Relaxed structures: Sc3W on amorphous ZrO2

The learned potential PET-MAD made the oxide and the electrode by melting and quenching. DFT then relaxed the atoms toward forces of 0.1 eV/Å.

A periodic stack of oxide and electrode (O84Sc40W13Zr42), relaxed in r2SCAN:
179
Lattice="10.5 0 0 0 10.5 0 0 0 25.0869" pbc="T T T"
Zr 6.952 8.6 0.184
Zr 4.328 0.079 0.256
Zr 8.197 1.923 0.36
Zr 3.966 3.493 0.587
O 0.429 5.221 0.743
O 7.362 0.068 0.903
O 7.828 3.998 0.907
O 2.123 2.751 1.004
O 6.236 6.721 1.008
O 10.05 2.675 1.213
Zr 10.12 6.901 1.245
O 5.19 9.046 1.307
O 2.501 10.446 1.344
O 4.878 1.673 1.583
O 2.733 7.603 1.673
O 8.446 8.378 1.685
O 0.078 0.125 1.93
O 4.085 4.935 2.004
Zr 4.555 7.233 2.232
O 7.962 1.833 2.568
Zr 1.142 1.945 2.577
Zr 8.607 10.177 2.558
Zr 8.907 3.808 2.809
O 9.103 5.889 2.836
O 0.393 7.846 2.912
Zr 2.05 9.057 2.932
Zr 5.771 1.312 3.429
O 2.803 2.882 3.6
O 3.917 8.632 3.715
O 6.883 10.123 3.736
O 0.106 3.212 3.753
O 5.815 3.233 3.975
O 5.182 6.243 3.99
O 1.572 0.573 4.112
Zr 4.084 4.423 4.071
Zr 9.513 7.233 4.377
O 9.308 9.447 4.458
O 4.319 0.697 4.745
O 8.283 3.862 4.725
O 1.755 8.716 5.078
O 2.653 5.299 5.277
Zr 2.624 1.954 5.455
O 7.692 7.389 5.456
O 10.133 5.723 5.64
Zr 3.647 9.445 5.748
Zr 7.571 9.743 5.708
Zr 5.681 6.962 5.829
O 7.127 1.295 5.866
O 4.181 3.111 5.935
Zr 0.317 10.136 5.939
O 10.15 1.532 5.979
Zr 6.785 3.349 6.009
Zr 10.023 3.612 6.016
Zr 1.458 6.86 6.1
O 5.682 9.043 6.294
O 3.709 7.382 6.412
O 5.465 5.11 6.572
O 10.1 8.056 6.598
O 2.364 0.335 6.712
O 1.65 3.228 6.876
Sc 3.33 4.525 7.139
Sc 8.786 6.472 7.23
Sc 8.662 1.271 7.455
O 6.649 3.238 8.079
Sc 5.649 9.046 8.386
Sc 3.2 7.392 8.489
Sc 10.148 8.684 8.631
Sc 5.945 5.264 8.684
Sc 2.432 10.451 8.742
Sc 1.149 3.122 8.897
Sc 8.488 3.776 8.966
Sc 5.71 2.03 9.351
W 7.513 7.365 9.824
Sc 0.701 5.875 10.026
Sc 9.961 0.942 10.149
Sc 7.544 10.087 10.198
W 3.458 5.32 10.274
W 5.137 7.234 10.835
Sc 3.373 2.567 11.166
Sc 4.724 10.109 11.225
W 7.522 2.33 11.345
Sc 2.351 8.095 11.344
Sc 5.796 4.599 11.824
Sc 8.584 5.654 11.771
Sc 9.787 8.469 11.807
Sc 10.178 3.048 12.237
Sc 1.559 0.31 12.259
W 2.076 4.386 12.582
W 5.528 1.814 12.884
Sc 6.86 8.1 13.022
Sc 8.281 0.605 13.216
W 0.607 6.337 13.324
Sc 3.654 6.457 13.264
W 4.072 9.182 13.713
W 4.236 3.716 14.092
W 1.674 8.658 14.231
Sc 7.528 3.383 14.252
W 0.158 0.955 14.615
Sc 2.965 1.313 14.594
W 8.847 6.315 14.56
W 9.664 9.002 14.644
Sc 5.927 5.861 15.02
Sc 0.399 3.862 15.059
Sc 5.839 0.279 15.24
Sc 3.01 5.276 16.16
Sc 7.517 8.199 16.283
Sc 8.625 1.1 16.447
Sc 0.397 6.994 16.388
Sc 3.821 8.396 16.398
Sc 5.233 3.099 16.698
Sc 0.973 10.117 16.726
Sc 8.802 4.711 17.191
Sc 2.142 2.33 17.485
O 2.217 6.774 17.561
O 3.056 4.183 17.976
O 10.018 6.285 18.235
Sc 6.112 5.805 18.266
O 7.357 7.777 18.319
O 3.832 9.106 18.472
O 1.027 0.519 18.611
O 8.68 0.956 18.584
O 5.565 3.667 18.738
Zr 1.109 5.024 18.706
O 3.439 1.822 19.005
Zr 7.624 9.791 19.008
Zr 10.212 2.37 19.112
O 7.78 5.128 19.191
Zr 3.234 7.255 19.244
O 6.076 0.608 19.326
Zr 7.239 2.527 19.276
Zr 8.702 6.907 19.719
Zr 4.196 0.135 19.777
O 4.965 6.337 19.79
O 9.456 8.885 19.759
Zr 3.758 3.619 19.953
O 10.325 4.171 20.216
O 2.491 5.438 20.29
Zr 0.544 10.042 20.326
O 1.881 8.341 20.372
O 10.223 1.332 21.043
O 7.017 7.67 20.954
O 2.47 0.139 21.216
O 7.616 2.823 21.271
O 4.626 9.194 21.316
O 7.707 10.476 21.29
O 4.704 1.827 21.394
O 2.401 3.239 21.582
O 9.318 6.428 21.644
O 4.774 4.422 21.687
Zr 5.737 6.233 21.817
Zr 9.206 4.276 21.91
Zr 2.748 8.63 22.282
Zr 6.517 9.2 22.256
Zr 2.36 5.282 22.422
O 3.823 6.856 22.36
O 0.116 9.624 22.476
Zr 9.013 0.843 22.625
Zr 2.832 1.604 22.595
Zr 5.938 2.902 22.682
O 7.224 4.886 22.695
O 1.386 7.181 22.805
O 0.454 4.737 22.939
Zr 9.889 7.765 23.165
O 9.356 2.932 23.547
O 6.265 7.253 23.528
O 8.212 9.07 23.497
O 7.186 1.622 23.666
O 1.277 1.633 23.862
O 2.792 9.936 23.882
O 5.622 9.781 23.984
O 4.266 1.846 24.069
O 2.736 4.296 24.172
O 5.531 4.09 24.447
O 9.531 0.571 24.604
O 8.783 6.652 24.642
Zr 0.677 3.583 24.689
Zr 7.06 5.439 24.789
O 0.294 8.396 24.991
Zr 0.889 10.345 24.978

A periodic stack of oxide and electrode (O84Sc40W13Zr42), relaxed in r2SCAN:
179
Lattice="10.5 0 0 0 10.5 0 0 0 25.2782" pbc="T T T"
Zr 7.621 2.208 0.221
Zr 1.45 5.333 0.198
Zr 6.552 6.038 0.189
O 4.417 9.899 0.151
Zr 3.665 8.046 0.255
O 0.38 0.488 0.467
Zr 1.797 2.014 0.629
O 5.691 1.441 0.735
O 8.119 0.309 0.941
O 4.625 6.167 0.913
O 6.585 8.172 1.029
O 6.492 4.059 1.172
O 2.165 6.93 1.447
Zr 4.694 3.325 1.562
O 2.298 3.89 1.586
O 8.107 6.217 1.554
O 9.273 8.741 1.821
O 3.119 1.004 1.905
O 0.119 5.282 1.95
O 8.695 2.43 2.046
Zr 4.991 10.482 2.196
Zr 9.641 0.496 2.274
O 4.049 8.546 2.349
Zr 8.686 4.444 2.397
O 0.76 1.918 2.594
Zr 0.427 7.576 2.64
Zr 7.552 7.818 2.907
O 5.306 2.02 2.997
Zr 3.973 6.518 2.987
O 0.831 9.634 3.147
O 6.064 6.494 3.223
O 4.218 4.389 3.294
O 6.658 9.786 3.276
Zr 1.327 4.149 3.424
Zr 2.046 0.7 3.693
O 9.438 7.06 3.894
O 1.949 6.096 4
O 9.968 3.88 4.055
O 7.458 4.323 4.144
O 8.941 0.744 4.344
O 3.958 0.314 4.368
O 2.429 2.77 4.551
Zr 4.607 2.724 4.725
O 4.347 6.752 4.99
O 7.303 7.92 5.029
Zr 8.454 2.669 5.13
Zr 6.328 5.841 5.21
Zr 7.162 10.111 5.287
O 6.475 1.756 5.392
O 1.619 0.535 5.716
O 5.261 4.26 5.879
Zr 2.624 6.592 6.099
Zr 9.223 7.408 6.067
O 0.761 7.594 6.22
O 10.179 2.505 6.388
O 8.013 5.827 6.482
O 8.743 9.352 6.518
Zr 3.521 10.445 6.515
Zr 10.226 0.323 6.602
O 5.65 9.953 6.621
O 3.978 2.059 6.723
Sc 1.742 2.681 6.864
O 2.378 4.692 6.91
O 3.208 8.455 6.921
Sc 6.076 1.482 7.468
Sc 4.393 4.162 7.724
Sc 1.387 8.469 8.101
Sc 9.198 2.56 8.288
Sc 4.849 8.431 8.355
Sc 7.762 5.786 8.5
Sc 8.391 9.59 8.742
Sc 1.712 5.181 8.993
W 0.342 0.289 9.358
Sc 3.162 0.428 9.774
W 1.157 2.745 9.814
Sc 6.807 3.452 10.19
Sc 9.965 7.188 10.177
W 3.698 3.102 10.273
Sc 4.815 5.648 10.41
W 9.603 4.144 10.629
Sc 6.131 0.684 10.685
W 9.114 1.456 11.077
Sc 2.746 7.832 11.054
Sc 5.948 8.275 11.613
W 8.425 9.482 11.599
Sc 0.59 9.417 12.016
Sc 8.027 5.996 12.09
Sc 1.62 1.724 12.258
Sc 2.455 4.717 12.342
Sc 4.719 2.817 12.806
W 0.214 6.478 12.879
Sc 3.988 10.221 12.924
W 10.375 3.923 13.058
W 7.011 0.149 13.282
Sc 7.734 2.97 13.269
W 9.619 0.873 13.628
Sc 5.505 5.764 13.914
Sc 2.729 7.373 14.232
Sc 9.013 8.466 14.226
W 2.189 2.428 14.932
Sc 8.868 5.539 15.016
Sc 5.72 8.742 14.994
Sc 1.488 10.176 14.98
W 10.049 2.703 15.288
W 4.007 4.047 15.331
Sc 4.883 1.252 15.435
Sc 1.236 5.083 15.498
Sc 7.989 0.301 16.089
Sc 6.786 3.6 16.255
Sc 0.521 7.781 17.075
Sc 3.638 6.358 17.198
Sc 6.981 6.999 17.199
Sc 0.096 0.934 17.547
Sc 2.876 3.091 17.651
Sc 9.598 4.024 17.69
Sc 3.358 10.166 17.81
O 7.897 0.271 18.255
Zr 6.052 1.34 18.316
O 7.092 3.263 18.348
O 5.276 6.47 18.51
O 3.066 4.967 18.794
O 10.011 2.334 19.013
O 0.966 7.236 19
O 7.49 7.952 18.988
O 4.404 2.539 19.148
Zr 5.231 4.526 19.186
O 0.058 10.014 19.303
O 4.981 10.285 19.27
Zr 1.192 5.319 19.55
Zr 5.324 8.28 19.539
O 9.483 4.825 19.667
Zr 8.578 9.607 19.812
O 2.589 0.021 19.858
Zr 8.261 2.923 20.095
Zr 1.676 8.728 20.331
Zr 8.067 6.327 20.369
O 6.867 4.604 20.518
Zr 0.661 1.247 20.585
Zr 4.141 1.177 20.82
O 6.341 1.887 20.832
O 3.626 7.906 20.753
O 8.982 0.985 20.929
O 2.379 2.255 20.939
O 9.351 7.918 20.933
O 4.483 4.978 21.249
O 6.312 7.219 21.218
O 7.134 9.71 21.287
O 1.803 4.871 21.474
O 0.919 10.112 21.889
O 1.392 7.412 22.013
O 0.292 2.718 22.171
O 8.032 3.188 22.154
O 8.97 5.601 22.185
Zr 3.268 6.356 22.168
Zr 5.932 3.83 22.324
O 4.726 10.428 22.429
Zr 7.557 0.998 22.454
O 4.194 2.571 22.514
Zr 6.042 8.537 22.74
Zr 2.22 3.317 22.765
Zr 10.03 7.202 22.787
Zr 9.535 3.872 23.428
O 4.428 7.57 23.595
O 6.319 2.187 23.708
O 6.087 5.032 23.795
O 2.757 5.255 23.866
O 9.713 8.88 23.938
O 6.944 10.072 23.897
O 2.343 1.095 23.994
O 8.879 1.653 23.953
O 7.38 7.463 23.959
Zr 0.946 10.081 23.952
Zr 4.577 1.1 24.205
O 10.48 5.837 24.223
O 0.922 3.417 24.588
O 1.971 8.595 24.615
O 3.685 2.78 25.119
O 8.619 4.025 25.188
Zr 8.104 9.019 25.233

A periodic stack of oxide and electrode (O84Sc40W13Zr42), relaxed in r2SCAN:
179
Lattice="10.5 0 0 0 10.5 0 0 0 24.9079" pbc="T T T"
O 5.091 8.701 0.083
Zr 8.871 8.674 0.129
Zr 3.476 7.351 0.381
O 3.485 1.811 0.587
Zr 9.364 3.512 0.558
O 2.569 9.311 0.698
O 7.768 2.07 0.772
Zr 6.453 5.464 0.809
O 0.666 2.088 0.911
O 0.311 4.836 0.933
O 10.314 10.169 0.931
O 7.571 7.269 0.976
Zr 5.81 1.975 1.434
O 4.939 6.569 1.518
O 7.679 9.812 1.48
O 2.995 4.05 1.69
O 2.018 7.115 1.797
O 9.971 7.829 1.793
O 5.025 0.133 1.89
O 8.171 4.848 1.942
Zr 5.994 8.673 2.003
Zr 1.178 9.003 2.131
Zr 8.885 0.794 2.313
Zr 2.18 2.059 2.262
Zr 1.471 5.293 2.424
O 5.874 3.93 2.587
O 9.44 2.75 2.69
Zr 8.697 6.656 2.871
O 1.859 0.282 3.204
O 7.101 1.55 3.226
O 6.734 7.191 3.242
O 4.093 8.638 3.167
O 4.082 2.03 3.356
Zr 7.823 3.559 3.695
O 1.799 3.438 3.761
Zr 4.181 4.05 3.815
O 0.011 5.637 3.857
O 3.076 5.765 3.932
O 9.66 0.136 4.042
O 6.267 9.608 4.048
Zr 4.391 0.077 4.091
O 1.2 8.323 4.138
O 7.794 5.4 4.599
O 8.906 7.82 4.596
Zr 3.243 7.68 4.72
Zr 7.393 0.674 5.248
Zr 6.781 7.684 5.193
Zr 0.807 10.383 5.256
O 6.867 2.989 5.433
O 3.051 9.694 5.43
O 9.271 3.106 5.483
Zr 0.665 3.764 5.474
Zr 0.112 7.113 5.495
O 5.288 0.833 5.848
O 4.42 4 5.753
O 4.908 7.052 5.785
O 1.096 1.773 6.081
O 2.135 6.978 6.429
O 7.031 9.374 6.36
O 10.127 5.403 6.53
Zr 8.055 4.715 6.576
O 0.186 8.864 6.647
O 7.68 6.876 6.847
O 1.926 4.273 7.008
Sc 3.592 5.46 6.968
Zr 5.768 2.602 7.171
Sc 9.617 1.843 7.292
Sc 8.665 8.941 7.498
Sc 5.5 10.038 7.692
Sc 2.208 2.486 8.031
O 6.302 4.66 7.963
Sc 1.895 8.403 7.986
Sc 0.367 5.048 8.537
Sc 6.513 6.734 8.518
W 7.567 1.027 9.077
Sc 7.946 3.815 9.409
Sc 4.933 4.364 9.705
Sc 10.126 10.13 9.892
W 10.363 2.409 9.976
W 7.322 9.169 9.974
W 8.837 6.963 10.073
Sc 2.401 0.365 10.224
Sc 5.117 1.607 10.304
W 0.712 7.57 10.405
Sc 2.768 5.862 10.554
Sc 4.492 8.397 10.591
W 2.112 3.083 11.1
W 8.462 1.247 11.453
Sc 10.129 4.696 11.577
Sc 6.837 6.587 11.796
W 2.05 8.952 12.165
Sc 6.942 3.549 12.261
Sc 9.255 8.782 12.278
Sc 6.172 10.26 12.412
W 4.134 3.925 12.608
Sc 0.351 1.284 12.9
W 4.594 6.465 13.115
Sc 3.268 0.949 13.192
Sc 1.667 6.471 13.246
W 1.909 3.487 13.708
Sc 9.149 6.428 14.161
W 0.664 9.067 14.253
Sc 8.444 0.148 14.458
Sc 6.625 8.165 14.573
Sc 5.844 2.352 14.684
Sc 8.705 3.513 14.769
W 6.409 5.292 14.801
Sc 3.407 8.739 14.766
Sc 3.566 5.31 15.27
Sc 0.563 0.516 16.228
Sc 0.645 4.156 16.211
Sc 3.174 2.239 16.268
Sc 0.849 7.275 16.51
Sc 5.611 10.482 16.72
Zr 5.462 7.14 17.015
Sc 8.365 5.868 17.111
Sc 8.259 1.631 17.355
Sc 8.45 9.003 17.413
Sc 5.666 3.959 17.732
O 9.715 7.402 17.872
O 3.588 3.414 18.021
Sc 2.741 9.38 18.009
O 4.783 9.142 18.084
O 0.733 4.865 18.16
O 7.18 0.01 18.294
Zr 2.846 5.462 18.357
O 1.977 7.441 18.411
O 7.009 7.694 18.581
O 4.832 5.972 18.766
O 8.281 5.121 18.999
Zr 9.813 3.805 19.153
Zr 0.239 0.666 19.284
Zr 3.318 1.806 19.366
O 8.84 1.927 19.411
Zr 0.323 7.826 19.603
Zr 6.07 9.376 19.703
O 1.162 2.434 19.809
O 5.121 0.896 19.939
O 6.039 3.841 19.881
Zr 6.595 6.016 19.927
O 2.394 10.451 19.91
Zr 6.846 1.96 20.209
O 2.456 5.056 20.408
O 9.986 9.567 20.405
O 4.54 8.607 20.793
O 9.524 7.028 20.984
O 6.983 8.01 21.14
O 10.013 3.997 21.174
O 1.824 7.807 21.194
O 7.496 0.186 21.374
Zr 1.542 3.548 21.534
O 5.015 6.151 21.598
O 7.52 5.303 21.68
Zr 2.923 9.48 21.668
Zr 8.757 8.8 21.897
Zr 2.852 6.177 22.131
O 6.798 2.584 22.258
O 3.822 4.03 22.531
Zr 9.407 5.563 22.518
O 1.016 5.361 22.614
Zr 5.912 4.516 22.667
O 4.677 10.05 22.738
Zr 5.594 8.072 22.765
O 3.465 7.872 23.194
O 2.154 0.032 23.286
Zr 7.563 1.019 23.349
O 1.683 2.674 23.401
O 9.491 10.173 23.394
O 9.382 7.459 23.484
O 7.293 9.143 23.535
O 9.405 2.183 23.731
O 5.966 6.267 23.887
Zr 0.502 0.962 24.107
O 8.323 4.743 24.181
O 2.938 5.675 24.332
Zr 3.223 3.675 24.45
O 5.837 1.056 24.472
Zr 4.039 10.469 24.585
O 5.399 3.818 24.764
